Relaxed structures: I-42m Zr3GeO8(101) on Cmce BaSiN2(010)

3 cells of Zr3GeO8(101) on 2 of BaSiN2(010), with [13-1] along [10-1]; the film is strained by +0.8% and −3.4% in the plane and +1.6% along its normal. The learned potential PET-MAD placed the film on the substrate, for up to three pairs of terminations. DFT then relaxed up to 6 Å on each side of the interface, with the rest of the substrate held and the rest of the film rigid, and the same atoms of each slab alone.

The interface (32 Ba, 12 Ge, 64 N, 96 O, 32 Si and 36 Zr atoms), relaxed in r2SCAN+rVV10:
272
Lattice="5.5994 7.5741 0 -5.5994 7.5741 0 0 0 56" pbc="T T F"
Ba 0.004 3.434 7.615
Ba -2.795 7.945 7.622
Ba 2.805 7.945 7.622
Ba 0.004 11.008 7.615
N 0 0.67 8.33
N 0 8.244 8.33
N -2.798 10.707 8.331
N 2.801 10.707 8.331
N -4.199 5.685 8.417
N -1.398 5.689 8.414
N 1.4 5.685 8.417
N 4.201 5.688 8.414
Si -2.797 4.818 8.896
Si 2.802 4.818 8.896
Si 0.002 6.558 8.895
Si 0.002 14.132 8.895
Si 0.003 1.087 10.056
Si 0.003 8.661 10.056
Si -2.796 10.29 10.058
Si 2.803 10.29 10.058
N -1.398 1.9 10.62
N 1.403 1.901 10.62
N -2.797 4.391 10.629
N 2.803 4.391 10.629
N 0.002 6.987 10.626
N -1.398 9.474 10.62
N 1.403 9.476 10.62
N 0.002 14.561 10.626
Ba -2.796 7.06 11.349
Ba 2.804 7.06 11.349
Ba 0.001 4.317 11.352
Ba 0.001 11.891 11.352
Ba 0 0.492 13.298
Ba 0 8.066 13.298
Ba -2.8 10.869 13.298
Ba 2.8 10.869 13.298
N 0 3.176 14.014
N -2.8 8.185 14.014
N 2.8 8.185 14.014
N 0 10.75 14.014
N -4.2 5.681 14.063
N -1.4 5.681 14.063
N 1.4 5.681 14.063
N 4.2 5.681 14.063
Si 0 4.85 14.608
Si -2.8 6.511 14.608
Si 2.8 6.511 14.608
Si 0 12.424 14.608
Si 0 2.724 15.729
Si -2.8 8.637 15.729
Si 2.8 8.637 15.729
Si 0 10.298 15.729
N -1.4 1.893 16.274
N 1.4 1.893 16.274
N 0 4.398 16.323
N -2.8 6.963 16.323
N 2.8 6.963 16.323
N -1.4 9.468 16.274
N 1.4 9.468 16.274
N 0 11.972 16.323
Ba -2.8 4.279 17.039
Ba 2.8 4.279 17.039
Ba 0 7.082 17.039
Ba 0 14.656 17.039
Ba 0 3.295 18.983
Ba -2.8 8.066 18.983
Ba 2.8 8.066 18.983
Ba 0 10.869 18.983
N 0 0.611 19.699
N -4.2 5.681 19.749
N -1.4 5.681 19.749
N 1.4 5.681 19.749
N 4.2 5.681 19.749
N 0 8.185 19.699
N -2.8 10.75 19.699
N 2.8 10.75 19.699
Si -2.8 4.85 20.294
Si 2.8 4.85 20.294
Si 0 6.511 20.294
Si 0 14.085 20.294
Si 0 1.063 21.414
Si 0 8.637 21.414
Si -2.8 10.298 21.414
Si 2.8 10.298 21.414
N -1.4 1.893 21.959
N 1.4 1.893 21.959
N -2.8 4.398 22.009
N 2.8 4.398 22.009
N 0 6.963 22.009
N -1.4 9.468 21.959
N 1.4 9.468 21.959
N 0 14.537 22.009
Ba 0 4.279 22.724
Ba -2.8 7.082 22.724
Ba 2.8 7.082 22.724
Ba 0 11.853 22.724
Ba 0 0.519 24.615
Ba 0.032 8.063 24.686
Ba -2.829 10.844 24.678
Ba 2.796 10.834 24.709
N 2.823 8.147 25.329
N 0.002 3.183 25.377
N -1.409 5.66 25.391
N 1.39 5.654 25.44
N -1.385 13.25 25.356
N -4.204 5.693 25.498
N -2.673 8.228 25.509
N -0.119 10.722 25.492
Si 2.811 6.479 25.932
Si -0.023 4.84 25.961
Si -2.758 6.522 26.017
Si -0.034 12.412 25.99
Si -0.002 2.736 27.105
Si 2.79 8.575 27.084
Si -0.024 10.297 27.22
Si -2.734 8.591 27.287
N 1.352 9.37 27.505
N 4.177 9.478 27.525
N 2.833 6.905 27.625
N -4.15 9.52 27.589
N -0.054 4.374 27.72
N -2.733 6.902 27.723
N -0.05 11.999 27.736
Ba 0.009 14.801 27.994
N -1.337 9.444 28.094
Ba -2.951 4.177 28.353
Ba 0.126 6.913 28.412
Ba 2.744 4.263 28.467
O -4.6 7.217 30.343
Zr -0.794 9.513 30.332
O 1.136 5.102 30.443
O 1.138 10.442 30.361
O -1.084 7.535 30.807
O -2.804 9.61 30.761
Zr -0.346 3.65 30.862
O -2.204 4.711 31.039
O -1.3 11.606 31.04
O 3.395 6.713 31.123
Zr -0.32 13.413 31.106
O 3.707 9.834 31.165
Ge -3.839 8.398 31.422
Ge 2.164 11.02 31.655
Ge 1.958 5.934 31.77
O 0.512 2.021 31.978
O 0.915 12.294 32.34
Zr -1.297 6.417 32.529
O 0.808 7.014 32.529
O -0.254 9.525 32.491
O -0.192 4.528 32.597
O -0.175 14.644 32.665
O -3.215 7.415 32.763
Zr 4.192 8.726 32.815
O 2.417 4.797 33.044
Zr -1.348 11.063 33.093
O 2.3 10.101 33.202
O -2.874 9.95 33.817
O -2.614 5.176 33.874
O 2.87 7.601 33.857
Zr 0.956 8.586 34.035
Zr 1.08 13.641 34.088
O -0.846 2.474 34.236
Zr 0.98 3.579 34.162
O -0.939 7.567 34.236
O -0.828 12.633 34.271
O -0.472 10.063 35.03
O 5.211 7.439 35.132
Zr -2.291 3.664 35.206
O -0.36 4.833 35.192
Zr 3.354 6.195 35.271
Zr -2.295 8.658 35.306
O 2.165 4.525 35.657
O -3.499 7.087 35.672
O 2.06 9.592 35.701
O 1.271 2.124 35.849
O 1.266 7.132 35.773
O 1.285 12.195 35.786
Ge 0.02 1.015 36.4
Ge 0.02 6.064 36.4
Ge 0.02 11.114 36.4
O -1.269 2.08 36.986
O -1.269 7.13 36.986
O -1.269 12.179 36.986
O -2.081 4.533 37.089
O 3.518 7.058 37.089
O -2.081 9.583 37.089
Zr 2.302 3.614 37.522
Zr -3.298 6.139 37.522
Zr 2.302 8.664 37.522
O 0.41 5.014 37.778
O -5.189 7.539 37.778
O 0.41 10.064 37.778
O 0.828 2.571 38.503
O 0.828 7.62 38.503
O 0.828 12.669 38.503
Zr -1.031 3.562 38.696
Zr -1.031 8.612 38.696
Zr -1.031 13.661 38.696
O 2.715 5.077 38.9
O -2.885 7.602 38.9
O 2.715 10.127 38.9
O -2.461 4.995 39.626
O 3.138 7.519 39.626
O -2.461 10.044 39.626
Zr 1.243 6.139 39.855
Zr -4.356 8.663 39.855
Zr 1.243 11.188 39.855
O 0.008 4.553 40.304
O 0.008 9.602 40.304
O 0.008 14.652 40.304
O -0.804 2.114 40.417
O -0.804 7.163 40.417
O -0.804 12.212 40.417
Ge -2.071 6.064 40.991
Ge 3.528 8.589 40.991
Ge -2.071 11.113 40.991
O 2.239 4.605 41.577
O -3.36 7.13 41.577
O 2.239 9.654 41.577
O 1.427 2.009 41.68
O 1.427 7.058 41.68
O 1.427 12.107 41.68
Zr 0.211 3.614 42.112
Zr 0.211 8.664 42.112
Zr 0.211 13.713 42.112
O -1.68 5.014 42.369
O 3.919 7.539 42.369
O -1.68 10.064 42.369
O -1.243 2.559 43.09
O -1.243 7.608 43.09
O -1.243 12.658 43.09
Zr 2.501 6.069 43.28
Zr -3.098 8.594 43.28
Zr 2.501 11.119 43.28
O 0.635 5.084 43.453
O -4.964 7.609 43.453
O 0.635 10.133 43.453
O 1.053 2.416 44.229
O 1.053 7.466 44.229
O 1.053 12.515 44.229
Zr -0.823 6.143 44.458
Zr 4.777 8.668 44.458
Zr -0.823 11.193 44.458
O -2.031 4.545 44.934
O 3.568 7.069 44.934
O -2.031 9.594 44.934
O 2.784 4.589 44.973
O -2.816 7.113 44.973
O 2.784 9.638 44.973
Ge 1.604 3.429 45.555
Ge -3.995 5.954 45.555
Ge 1.604 8.478 45.555
O 0.312 4.583 46.009
O 0.311 9.633 46.009
O 0.312 14.682 46.009
O -0.67 1.956 46.409
O -0.67 7.006 46.409
O -0.67 12.055 46.409
Zr -1.86 3.649 46.853
Zr 3.74 6.174 46.853
O 1.919 7.426 46.925
Zr -1.86 8.699 46.853
O -3.681 9.95 46.925
O 1.919 12.475 46.925
Zr 0.549 0.742 47.612
Zr 0.549 5.791 47.612
Zr 0.549 10.841 47.612
O 2.369 5.135 47.903
O -3.23 7.66 47.903
O 2.369 10.184 47.903
O -0.904 4.628 48.315
O 4.695 7.153 48.315
O -0.904 9.677 48.315

The strained slab of I-42m Zr3GeO8(101) alone (12 Ge, 96 O and 36 Zr atoms), relaxed in r2SCAN+rVV10:
144
Lattice="5.5994 7.5741 0 -5.5994 7.5741 0 0 0 32" pbc="T T F"
O 0.896 9.739 6.941
O 1.083 5.271 7.069
O -2.798 4.384 7.237
O -4.509 7.519 7.162
Zr -0.745 4.334 7.396
O -1.08 2.385 7.608
Zr -0.371 13.796 7.705
O 3.393 7.233 7.846
Zr -0.372 8.408 7.779
O -2.257 9.23 7.819
O -1.302 6.508 7.881
O -1.903 12.334 7.87
Ge 1.716 10.869 8.03
Ge 2.148 5.957 8.301
Ge -3.689 8.421 8.43
O 0.532 12.107 8.678
O 0.9 7.25 9.03
O 0.825 1.951 9.285
O -0.336 4.437 9.307
Zr 4.28 8.922 9.313
O -0.214 9.583 9.366
O 2.346 9.932 9.428
O -0.187 14.642 9.424
Zr -1.419 11.268 9.537
O -3.185 7.346 9.781
O 2.246 5.016 9.871
Zr -1.363 6.117 9.888
O -2.862 4.924 10.566
O 2.971 7.711 10.641
O -2.711 10.148 10.626
Zr 0.987 3.516 10.808
Zr 1.09 8.618 10.797
Zr 0.999 13.696 10.934
O -0.934 2.524 11.011
O -0.855 12.595 10.964
O -0.804 7.636 11.059
O -0.455 5.043 11.786
O -0.369 10.004 11.874
Zr 3.316 6.213 11.973
O 5.248 7.374 11.966
Zr -2.229 8.762 12.036
Zr -2.279 3.638 12.062
O 2.081 4.559 12.447
O -3.413 7.079 12.409
O 2.114 9.637 12.411
O 1.282 2.11 12.538
O 1.299 7.17 12.544
O 1.28 12.259 12.613
Ge 0.03 1.045 13.158
Ge 0.03 6.095 13.158
Ge 0.03 11.144 13.158
O -1.259 2.111 13.743
O -1.259 7.16 13.743
O -1.259 12.21 13.743
O -2.071 4.564 13.846
O 3.529 7.089 13.846
O -2.071 9.613 13.846
Zr 2.312 3.645 14.279
Zr -3.287 6.17 14.279
Zr 2.312 8.694 14.279
O 0.421 5.045 14.536
O -5.179 7.57 14.536
O 0.421 10.094 14.536
O 0.838 2.601 15.26
O 0.838 7.651 15.26
O 0.838 12.7 15.26
Zr -1.021 3.593 15.454
Zr -1.021 8.642 15.454
Zr -1.021 13.692 15.454
O 2.725 5.108 15.658
O -2.874 7.633 15.658
O 2.725 10.157 15.658
O -2.451 5.025 16.384
O 3.149 7.55 16.384
O -2.451 10.075 16.384
Zr 1.254 6.169 16.612
Zr -4.346 8.694 16.612
Zr 1.254 11.219 16.612
O 0.019 4.583 17.062
O 0.019 9.633 17.062
O 0.019 14.682 17.062
O -0.794 2.144 17.174
O -0.794 7.194 17.174
O -0.794 12.243 17.174
Ge -2.061 6.095 17.748
Ge 3.539 8.619 17.748
Ge -2.061 11.144 17.748
O 2.25 4.636 18.334
O -3.35 7.16 18.334
O 2.25 9.685 18.334
O 1.438 2.039 18.437
O 1.438 7.089 18.437
O 1.438 12.138 18.437
Zr 0.221 3.645 18.87
Zr 0.221 8.694 18.87
Zr 0.221 13.744 18.87
O -1.67 5.045 19.127
O 3.929 7.57 19.127
O -1.67 10.094 19.127
O -1.233 2.59 19.847
O -1.233 7.639 19.847
O -1.233 12.688 19.847
Zr 2.512 6.1 20.037
Zr -3.088 8.624 20.037
Zr 2.512 11.149 20.037
O 0.646 5.114 20.21
O -4.954 7.639 20.21
O 0.646 10.164 20.21
O 1.063 2.447 20.986
O 1.064 7.496 20.986
O 1.064 12.546 20.986
Zr -0.812 1.124 21.216
Zr -0.813 6.174 21.216
Zr -0.812 11.223 21.216
O -2.021 4.575 21.691
O 2.794 4.619 21.73
O -2.806 7.144 21.73
O 3.579 7.1 21.691
O -2.021 9.624 21.691
O 2.794 9.669 21.73
Ge 1.615 3.459 22.312
Ge -3.985 5.984 22.312
Ge 1.615 8.509 22.312
O 0.322 4.614 22.767
O -5.278 7.139 22.767
O 0.322 9.663 22.767
O -0.66 1.987 23.166
O -0.66 7.036 23.166
O -0.66 12.086 23.166
Zr -1.849 3.68 23.611
Zr 3.75 6.205 23.611
Zr -1.849 8.729 23.611
O 1.929 7.456 23.683
O -3.67 9.981 23.683
O 1.929 12.505 23.683
Zr 0.559 0.772 24.369
Zr 0.559 5.822 24.369
Zr 0.559 10.871 24.369
O 2.379 5.166 24.66
O -3.22 7.69 24.66
O 2.379 10.215 24.66
O -0.894 4.659 25.073
O 4.705 7.183 25.073
O -0.894 9.708 25.073

The interface (32 Ba, 12 Ge, 64 N, 96 O, 32 Si and 36 Zr atoms), relaxed in r2SCAN+rVV10:
272
Lattice="5.5994 7.5741 0 -5.5994 7.5741 0 0 0 56" pbc="T T F"
Ba 0.004 3.434 7.166
Ba -2.795 7.945 7.172
Ba 2.805 7.945 7.172
Ba 0.004 11.008 7.166
N 0 0.67 7.88
N 0 8.244 7.88
N -2.798 10.707 7.882
N 2.801 10.707 7.882
N -4.199 5.685 7.968
N -1.398 5.689 7.965
N 1.4 5.685 7.968
N 4.201 5.688 7.965
Si -2.797 4.818 8.447
Si 2.802 4.818 8.447
Si 0.002 6.558 8.446
Si 0.002 14.132 8.446
Si 0.003 1.087 9.607
Si 0.003 8.661 9.607
Si -2.796 10.29 9.608
Si 2.803 10.29 9.608
N -1.398 1.9 10.171
N 1.403 1.901 10.17
N -2.797 4.391 10.179
N 2.803 4.391 10.179
N 0.002 6.987 10.177
N -1.398 9.474 10.171
N 1.403 9.476 10.17
N 0.002 14.561 10.177
Ba 0.001 4.317 10.902
Ba -2.796 7.06 10.899
Ba 2.804 7.06 10.899
Ba 0.001 11.891 10.902
Ba 0 0.492 12.849
Ba 0 8.066 12.849
Ba -2.8 10.869 12.849
Ba 2.8 10.869 12.849
N 0 3.176 13.564
N -4.2 5.681 13.614
N -1.4 5.681 13.614
N 1.4 5.681 13.614
N 4.2 5.681 13.614
N -2.8 8.185 13.564
N 2.8 8.185 13.564
N 0 10.75 13.564
Si 0 4.85 14.159
Si -2.8 6.511 14.159
Si 2.8 6.511 14.159
Si 0 12.424 14.159
Si 0 2.724 15.28
Si -2.8 8.637 15.28
Si 2.8 8.637 15.28
Si 0 10.298 15.28
N -1.4 1.893 15.824
N 1.4 1.893 15.824
N -1.4 9.468 15.824
N 1.4 9.468 15.824
N 0 4.398 15.874
N -2.8 6.963 15.874
N 2.8 6.963 15.874
N 0 11.972 15.874
Ba -2.8 4.279 16.59
Ba 2.8 4.279 16.59
Ba 0 7.082 16.59
Ba 0 14.656 16.59
Ba 0 3.295 18.534
Ba -2.8 8.066 18.534
Ba 2.8 8.066 18.534
Ba 0 10.869 18.534
N 0 0.611 19.25
N 0 8.185 19.25
N -2.8 10.75 19.25
N 2.8 10.75 19.25
N -4.2 5.681 19.299
N -1.4 5.681 19.299
N 1.4 5.681 19.299
N 4.2 5.681 19.299
Si -2.8 4.85 19.844
Si 2.8 4.85 19.844
Si 0 6.511 19.844
Si 0 14.085 19.844
Si 0 1.063 20.965
Si 0 8.637 20.965
Si -2.8 10.298 20.965
Si 2.8 10.298 20.965
N -1.4 1.893 21.51
N 1.4 1.893 21.51
N -1.4 9.468 21.51
N 1.4 9.468 21.51
N -2.8 4.398 21.559
N 2.8 4.398 21.559
N 0 6.963 21.559
N 0 14.537 21.559
Ba 0 4.279 22.275
Ba -2.8 7.082 22.275
Ba 2.8 7.082 22.275
Ba 0 11.853 22.275
Ba -2.816 10.818 24.219
Ba 2.786 10.835 24.243
Ba -0.003 0.508 24.255
Ba -0.013 8.085 24.271
N -0.043 3.195 24.934
N 1.392 5.667 24.947
N 4.182 5.661 24.945
N 2.797 8.166 24.944
N -1.419 5.687 24.972
N -2.817 8.139 24.98
N -0.032 10.748 24.961
N 1.388 13.228 24.979
Si -0.019 4.869 25.519
Si 2.791 6.491 25.515
Si -0.023 12.426 25.541
Si -2.822 6.475 25.555
Si -0.043 2.779 26.685
Si -2.827 8.584 26.715
Si 2.768 8.597 26.689
Si -0.026 10.312 26.713
N 1.359 1.893 27.097
N -0.015 4.448 27.226
N 2.792 6.914 27.23
N -1.422 9.435 27.168
N 1.367 9.438 27.155
N 4.14 9.515 27.168
N -0.028 12.004 27.243
N -2.849 6.919 27.302
Ba 2.805 4.14 27.829
Ba -2.931 4.235 28.012
Ba 0.081 7.039 28.094
Ba -0.085 14.869 28.053
O -1.437 5.793 30.26
O 4.144 8.059 30.397
O -1.388 11.149 30.351
O 1.203 5.485 30.466
O 1.282 10.555 30.478
O -4.483 8 30.59
Zr -2.753 7.109 30.957
Zr 2.899 9.454 30.992
Zr 2.806 4.588 31.223
O 1.338 8.328 31.643
Zr -0.246 10.001 31.617
O 1.325 3.26 31.689
Zr -0.299 4.827 31.671
O -4.199 5.785 31.651
O -2.044 3.614 31.937
Zr 5.336 7.259 31.867
O -2.046 8.76 31.905
O 3.488 6.197 32.184
O -1.792 6.147 32.845
O 3.786 8.667 32.91
O -1.817 11.166 32.954
Zr 1.973 7.246 33.229
Zr -3.563 9.713 33.189
Zr 2.077 12.215 33.15
O 0.847 5.544 33.344
O 0.818 10.622 33.367
O -4.787 8.108 33.458
O 0.003 3.163 33.808
O 0.009 8.186 33.808
O -0.005 13.271 33.762
Ge -1.284 2.1 34.297
Ge -1.293 7.129 34.263
Ge -1.293 12.218 34.304
O -2.596 8.191 34.802
O 2.992 10.733 34.804
O 2.978 5.668 34.859
O 2.226 3.054 34.995
O -3.368 5.588 34.96
O 2.233 8.151 35.011
Zr 0.961 4.64 35.324
Zr 0.946 9.713 35.33
Zr -4.625 7.162 35.36
O -0.881 5.988 35.553
O 4.716 8.534 35.592
O -0.877 11.077 35.593
O -0.473 3.592 36.371
O -0.473 8.641 36.371
O -0.473 13.691 36.371
Zr -2.333 4.583 36.565
Zr 3.267 7.108 36.565
Zr -2.333 9.633 36.565
O 1.413 6.098 36.768
O -4.186 8.623 36.768
O 1.413 11.148 36.768
O 1.837 3.491 37.495
O -3.762 6.016 37.495
O 1.837 8.541 37.495
Zr -0.058 2.111 37.723
Zr -0.058 7.16 37.723
Zr -0.058 12.209 37.723
O -1.293 5.574 38.173
O 4.306 8.099 38.173
O -1.293 10.623 38.173
O -2.106 3.135 38.285
O 3.494 5.66 38.285
O -2.106 8.184 38.285
Ge 2.227 4.561 38.859
Ge -3.373 7.085 38.859
Ge 2.227 9.61 38.859
O 0.938 5.626 39.445
O -4.661 8.151 39.445
O 0.938 10.676 39.445
O 0.126 3.03 39.548
O 0.126 8.079 39.548
O 0.126 13.129 39.548
Zr -1.09 4.636 39.981
Zr 4.509 7.16 39.981
Zr -1.09 9.685 39.981
O -2.982 6.036 40.237
O 2.618 8.56 40.237
O -2.982 11.085 40.237
O -2.564 3.592 40.962
O 3.035 6.117 40.962
O -2.564 8.641 40.962
Zr 1.176 2.059 41.155
Zr 1.176 7.108 41.155
Zr 1.176 12.158 41.155
O -0.677 1.049 41.359
O -0.677 6.098 41.359
O -0.678 11.148 41.359
O -0.254 3.491 42.085
O -0.254 8.541 42.085
O -0.254 13.59 42.085
Zr -2.149 7.16 42.314
Zr 3.451 9.685 42.314
Zr -2.149 12.209 42.314
O 2.216 3.049 42.764
O -3.384 5.574 42.764
O 2.216 8.099 42.764
O 1.403 5.66 42.876
O -4.196 8.184 42.876
O 1.403 10.709 42.876
Ge 0.151 4.543 43.472
Ge 0.151 9.592 43.472
Ge 0.151 14.642 43.472
O -1.158 5.577 44.01
O 4.441 8.101 44.01
O -1.158 10.626 44.01
O -1.966 2.956 44.228
O 3.634 5.481 44.228
O -1.966 8.006 44.228
Zr -3.194 4.569 44.496
Zr 2.406 7.094 44.496
Zr -3.194 9.618 44.496
O 0.595 3.468 44.809
O 0.595 8.518 44.809
O 0.595 13.567 44.809
O 1.008 6.023 45.52
O -4.591 8.548 45.52
O 1.008 11.073 45.52
Zr -0.782 2.017 45.849
Zr -0.782 7.066 45.849
Zr -0.782 12.116 45.849
O -2.687 5.891 46.053
O 2.913 8.415 46.053
O -2.687 10.94 46.053
Zr 1.27 4.492 47.032
Zr -4.329 7.017 47.032
Zr 1.27 9.541 47.032
O 3.118 5.848 47.121
O -2.481 8.373 47.121
O 3.118 10.898 47.121
O 0.178 2.922 47.27
O 0.178 7.971 47.27
O 0.178 13.021 47.27
O -0.556 5.464 47.465
O 5.044 7.989 47.465
O -0.556 10.513 47.465
Ge -2.229 4.961 47.645
Ge 3.37 7.485 47.645
Ge -2.229 10.01 47.645
O 2.396 3.48 48.584
O -3.203 6.005 48.584
O 2.396 8.53 48.584

The strained slab of I-42m Zr3GeO8(101) alone (12 Ge, 96 O and 36 Zr atoms), relaxed in r2SCAN+rVV10:
144
Lattice="5.5994 7.5741 0 -5.5994 7.5741 0 0 0 32" pbc="T T F"
O -1.469 5.813 6.875
O 4.13 8.336 6.876
O -1.469 10.863 6.875
O 1.164 5.493 7.102
O -4.435 8.019 7.104
O 1.165 10.542 7.102
Zr 2.811 4.51 7.62
Zr -2.789 7.034 7.62
Zr 2.811 9.558 7.62
O 1.31 3.263 8.236
Zr -0.316 4.855 8.247
Zr 5.284 7.379 8.249
O 1.31 8.312 8.237
Zr -0.316 9.905 8.247
O 1.31 13.361 8.236
O -2.109 3.656 8.57
O 3.49 6.181 8.571
O -2.109 8.706 8.57
O -1.843 6.134 9.455
O 3.757 8.658 9.456
O -1.843 11.183 9.455
Zr 1.995 7.188 9.734
Zr -3.605 9.713 9.733
Zr 1.995 12.237 9.734
O 0.764 5.587 9.958
O -4.835 8.112 9.959
O 0.764 10.637 9.958
O -0.04 3.17 10.353
O -0.04 8.219 10.354
O -0.041 13.27 10.353
Ge -1.325 2.104 10.837
Ge -1.325 7.153 10.837
Ge -1.325 12.203 10.837
O 2.947 5.67 11.372
O -2.652 8.194 11.372
O 2.947 10.719 11.372
O 2.188 3.075 11.529
O -3.412 5.6 11.529
O 2.188 8.125 11.529
Zr 0.913 4.643 11.881
Zr -4.687 7.168 11.881
Zr 0.913 9.693 11.881
O -0.928 6.01 12.133
O 4.672 8.535 12.133
O -0.928 11.059 12.133
O -0.52 3.591 12.917
O -0.52 8.641 12.917
O -0.52 13.69 12.917
Zr -2.38 4.583 13.111
Zr 3.22 7.108 13.111
Zr -2.38 9.633 13.111
O 1.366 6.098 13.314
O -4.233 8.623 13.314
O 1.366 11.148 13.314
O 1.79 3.491 14.04
O -3.809 6.016 14.04
O 1.79 8.54 14.04
Zr -0.105 2.11 14.269
Zr -0.105 7.16 14.269
Zr -0.105 12.209 14.269
O -1.34 5.574 14.719
O 4.259 8.098 14.719
O -1.34 10.623 14.719
O -2.153 3.135 14.831
O 3.447 5.659 14.831
O -2.153 8.184 14.831
Ge 2.18 4.56 15.405
Ge -3.42 7.085 15.405
Ge 2.18 9.61 15.405
O 0.891 5.626 15.991
O -4.708 8.151 15.991
O 0.891 10.675 15.991
O 0.079 3.03 16.094
O 0.079 8.079 16.094
O 0.079 13.128 16.094
Zr -1.137 4.635 16.527
Zr 4.462 7.16 16.527
Zr -1.137 9.685 16.527
O 2.571 3.511 16.784
O -3.029 6.035 16.784
O 2.571 8.56 16.784
O -2.611 3.591 17.508
O 2.988 6.116 17.508
O -2.611 8.641 17.508
Zr 1.129 2.058 17.701
Zr 1.129 7.108 17.701
Zr 1.129 12.157 17.701
O -0.725 1.049 17.905
O -0.725 6.098 17.905
O -0.725 11.148 17.905
O -0.301 3.491 18.631
O -0.301 8.54 18.631
O -0.301 13.59 18.631
Zr 3.404 4.635 18.86
Zr -2.196 7.16 18.86
Zr 3.404 9.684 18.86
O 2.168 3.049 19.31
O -3.431 5.574 19.31
O 2.168 8.098 19.31
O 1.356 5.659 19.422
O -4.243 8.184 19.422
O 1.356 10.709 19.422
Ge 0.104 4.542 20.018
Ge 0.104 9.592 20.018
Ge 0.104 14.641 20.018
O -1.205 5.576 20.556
O 4.394 8.101 20.556
O -1.205 10.626 20.556
O -2.013 2.956 20.774
O 3.587 5.481 20.774
O -2.013 8.005 20.774
Zr -3.241 4.569 21.042
Zr 2.359 7.093 21.042
Zr -3.241 9.618 21.042
O 0.548 3.468 21.355
O 0.548 8.518 21.355
O 0.548 13.567 21.355
O 0.961 6.023 22.066
O -4.638 8.548 22.066
O 0.962 11.072 22.066
Zr -0.829 2.017 22.395
Zr -0.829 7.066 22.395
Zr -0.829 12.115 22.395
O -2.734 5.89 22.598
O 2.866 8.415 22.598
O -2.734 10.94 22.598
Zr 1.224 4.492 23.578
Zr -4.376 7.016 23.578
Zr 1.224 9.541 23.578
O 3.071 5.848 23.667
O -2.528 8.373 23.667
O 3.071 10.898 23.667
O 0.131 2.922 23.816
O 0.131 7.971 23.816
O 0.131 13.02 23.816
O -0.603 5.464 24.011
O 4.997 7.988 24.011
O -0.603 10.513 24.011
Ge -2.276 4.96 24.191
Ge 3.323 7.485 24.191
Ge -2.276 10.01 24.191
O 2.349 3.48 25.131
O -3.25 6.005 25.131
O 2.349 8.529 25.131
